Relaxed crystal structures

CrZr2AsSe4 (R-3m), relaxed in r2SCAN+rVV10:
{"group": "R-3m", "cell": {"a": 3.736, "c": 46.932}, "sites": [["Cr", "3a", 0, 0, 0], ["Zr", "6c", 0, 0, 0.1318], ["As", "3b", 0, 0, 0.5], ["Se", "6c", 0, 0, 0.2354], ["Se", "6c", 0, 0, 0.3054]]}

CrZr2AsSe4 (P3m1), relaxed in r2SCAN+rVV10:
{"group": "P3m1", "cell": {"a": 3.759, "c": 15.248}, "sites": [["Se", "1b", "1/3", "2/3", 0], ["Zr", "1a", 0, 0, 0.1033], ["As", "1c", "2/3", "1/3", 0.2106], ["Cr", "1b", "1/3", "2/3", 0.3049], ["Se", "1a", 0, 0, 0.389], ["Se", "1b", "1/3", "2/3", 0.595], ["Zr", "1a", 0, 0, 0.6983], ["Se", "1c", "2/3", "1/3", 0.8024]]}

CrZr2AsSe4 (P3m1), relaxed in r2SCAN+rVV10:
{"group": "P3m1", "cell": {"a": 3.749, "c": 15.445}, "sites": [["Se", "1b", "1/3", "2/3", 0], ["Zr", "1a", 0, 0, 0.1007], ["As", "1c", "2/3", "1/3", 0.2107], ["Cr", "1a", 0, 0, 0.3084], ["Se", "1b", "1/3", "2/3", 0.3897], ["Se", "1a", 0, 0, 0.594], ["Zr", "1b", "1/3", "2/3", 0.6962], ["Se", "1c", "2/3", "1/3", 0.7993]]}

CrZr2AsSe4 (C2/m), relaxed in r2SCAN+rVV10:
{"group": "C2/m", "cell": {"a": 32.411, "b": 3.745, "c": 6.046, "beta": 90.36}, "sites": [["Cr", "2a", 0, 0, 0], ["Cr", "2c", 0, 0, 0.5], ["Zr", "4i", 0.5973, 0, 0.0014], ["Zr", "4i", 0.1993, 0, 0.0064], ["As", "4i", 0.469, 0, 0.2593], ["Se", "4i", 0.0629, 0, 0.2627], ["Se", "4i", 0.268, 0, 0.258], ["Se", "4i", 0.6656, 0, 0.2637], ["Se", "4i", 0.8694, 0, 0.2529]]}

CrZr2AsSe4 (P3m1), relaxed in r2SCAN+rVV10:
{"group": "P3m1", "cell": {"a": 3.775, "c": 150.847}, "sites": [["Se", "1b", "1/3", "2/3", 0], ["Zr", "1a", 0, 0, 0.0102], ["As", "1c", "2/3", "1/3", 0.0218], ["Cr", "1a", 0, 0, 0.0308], ["As", "1b", "1/3", "2/3", 0.0399], ["Cr", "1a", 0, 0, 0.0488], ["As", "1c", "2/3", "1/3", 0.0577], ["Cr", "1a", 0, 0, 0.0667], ["As", "1b", "1/3", "2/3", 0.0756], ["Cr", "1a", 0, 0, 0.0846], ["As", "1c", "2/3", "1/3", 0.0935], ["Cr", "1a", 0, 0, 0.1024], ["As", "1b", "1/3", "2/3", 0.1113], ["Cr", "1a", 0, 0, 0.1203], ["As", "1c", "2/3", "1/3", 0.1292], ["Cr", "1a", 0, 0, 0.1382], ["As", "1b", "1/3", "2/3", 0.1471], ["Cr", "1a", 0, 0, 0.1561], ["As", "1c", "2/3", "1/3", 0.1649], ["Cr", "1a", 0, 0, 0.1741], ["As", "1b", "1/3", "2/3", 0.1826], ["Cr", "1a", 0, 0, 0.1923], ["Se", "1c", "2/3", "1/3", 0.2006], ["Se", "1b", "1/3", "2/3", 0.2203], ["Zr", "1a", 0, 0, 0.2307], ["Se", "1c", "2/3", "1/3", 0.2411], ["Se", "1b", "1/3", "2/3", 0.2613], ["Zr", "1a", 0, 0, 0.2717], ["Se", "1c", "2/3", "1/3", 0.2822], ["Se", "1b", "1/3", "2/3", 0.3023], ["Zr", "1a", 0, 0, 0.3128], ["Se", "1c", "2/3", "1/3", 0.3232], ["Se", "1b", "1/3", "2/3", 0.3434], ["Zr", "1a", 0, 0, 0.3538], ["Se", "1c", "2/3", "1/3", 0.3642], ["Se", "1b", "1/3", "2/3", 0.3844], ["Zr", "1a", 0, 0, 0.3948], ["Se", "1c", "2/3", "1/3", 0.4053], ["Se", "1b", "1/3", "2/3", 0.4255], ["Zr", "1a", 0, 0, 0.4359], ["Se", "1c", "2/3", "1/3", 0.4463], ["Se", "1b", "1/3", "2/3", 0.4665], ["Zr", "1a", 0, 0, 0.4769], ["Se", "1c", "2/3", "1/3", 0.4874], ["Se", "1b", "1/3", "2/3", 0.5075], ["Zr", "1a", 0, 0, 0.518], ["Se", "1c", "2/3", "1/3", 0.5284], ["Se", "1b", "1/3", "2/3", 0.5486], ["Zr", "1a", 0, 0, 0.559], ["Se", "1c", "2/3", "1/3", 0.5695], ["Se", "1b", "1/3", "2/3", 0.5896], ["Zr", "1a", 0, 0, 0.6001], ["Se", "1c", "2/3", "1/3", 0.6105], ["Se", "1b", "1/3", "2/3", 0.6307], ["Zr", "1a", 0, 0, 0.6411], ["Se", "1c", "2/3", "1/3", 0.6516], ["Se", "1b", "1/3", "2/3", 0.6717], ["Zr", "1a", 0, 0, 0.6822], ["Se", "1c", "2/3", "1/3", 0.6926], ["Se", "1b", "1/3", "2/3", 0.7128], ["Zr", "1a", 0, 0, 0.7232], ["Se", "1c", "2/3", "1/3", 0.7337], ["Se", "1b", "1/3", "2/3", 0.7539], ["Zr", "1a", 0, 0, 0.7643], ["Se", "1c", "2/3", "1/3", 0.7748], ["Se", "1b", "1/3", "2/3", 0.7949], ["Zr", "1a", 0, 0, 0.8054], ["Se", "1c", "2/3", "1/3", 0.8158], ["Se", "1b", "1/3", "2/3", 0.836], ["Zr", "1a", 0, 0, 0.8464], ["Se", "1c", "2/3", "1/3", 0.8569], ["Se", "1b", "1/3", "2/3", 0.8771], ["Zr", "1a", 0, 0, 0.8875], ["Se", "1c", "2/3", "1/3", 0.898], ["Se", "1b", "1/3", "2/3", 0.9181], ["Zr", "1a", 0, 0, 0.9286], ["Se", "1c", "2/3", "1/3", 0.939], ["Se", "1b", "1/3", "2/3", 0.9592], ["Zr", "1a", 0, 0, 0.9696], ["Se", "1c", "2/3", "1/3", 0.9801]]}

CrZr2AsSe4 (C2/m), relaxed in r2SCAN+rVV10:
{"group": "C2/m", "cell": {"a": 32.081, "b": 3.74, "c": 8.782, "beta": 136.11}, "sites": [["Cr", "2a", 0, 0, 0], ["Cr", "2d", 0, 0.5, 0.5], ["Zr", "4i", 0.5996, 0, 0.0249], ["Zr", "4i", 0.1994, 0, 0.0052], ["As", "4i", 0.9846, 0, 0.2613], ["Se", "4i", 0.7832, 0, 0.2544], ["Se", "4i", 0.5763, 0, 0.2495], ["Se", "4i", 0.3873, 0, 0.2627], ["Se", "4i", 0.1865, 0, 0.2708]]}

CrZr2AsSe4 (C2/m), relaxed in r2SCAN+rVV10:
{"group": "C2/m", "cell": {"a": 32.004, "b": 3.769, "c": 8.882, "beta": 136.6}, "sites": [["Cr", "2a", 0, 0, 0], ["Cr", "2d", 0, 0.5, 0.5], ["Zr", "4i", 0.6011, 0, 0.0311], ["Zr", "4i", 0.2006, 0, 0.0082], ["Se", "4i", 0.9872, 0, 0.2581], ["Se", "4i", 0.7858, 0, 0.2588], ["As", "4i", 0.5764, 0, 0.2479], ["Se", "4i", 0.3861, 0, 0.2571], ["Se", "4i", 0.1864, 0, 0.2702]]}

CrZr2AsSe4 (P3m1), relaxed in r2SCAN+rVV10:
{"group": "P3m1", "cell": {"a": 3.763, "c": 30.204}, "sites": [["Cr", "1a", 0, 0, 0], ["Cr", "1a", 0, 0, 0.0916], ["Zr", "1a", 0, 0, 0.1947], ["Zr", "1a", 0, 0, 0.3979], ["Zr", "1a", 0, 0, 0.6031], ["Zr", "1a", 0, 0, 0.8081], ["As", "1b", "1/3", "2/3", 0.0487], ["As", "1c", "2/3", "1/3", 0.1379], ["Se", "1b", "1/3", "2/3", 0.2459], ["Se", "1b", "1/3", "2/3", 0.4501], ["Se", "1b", "1/3", "2/3", 0.6553], ["Se", "1b", "1/3", "2/3", 0.8604], ["Se", "1c", "2/3", "1/3", 0.3455], ["Se", "1c", "2/3", "1/3", 0.5507], ["Se", "1c", "2/3", "1/3", 0.7558], ["Se", "1c", "2/3", "1/3", 0.9589]]}
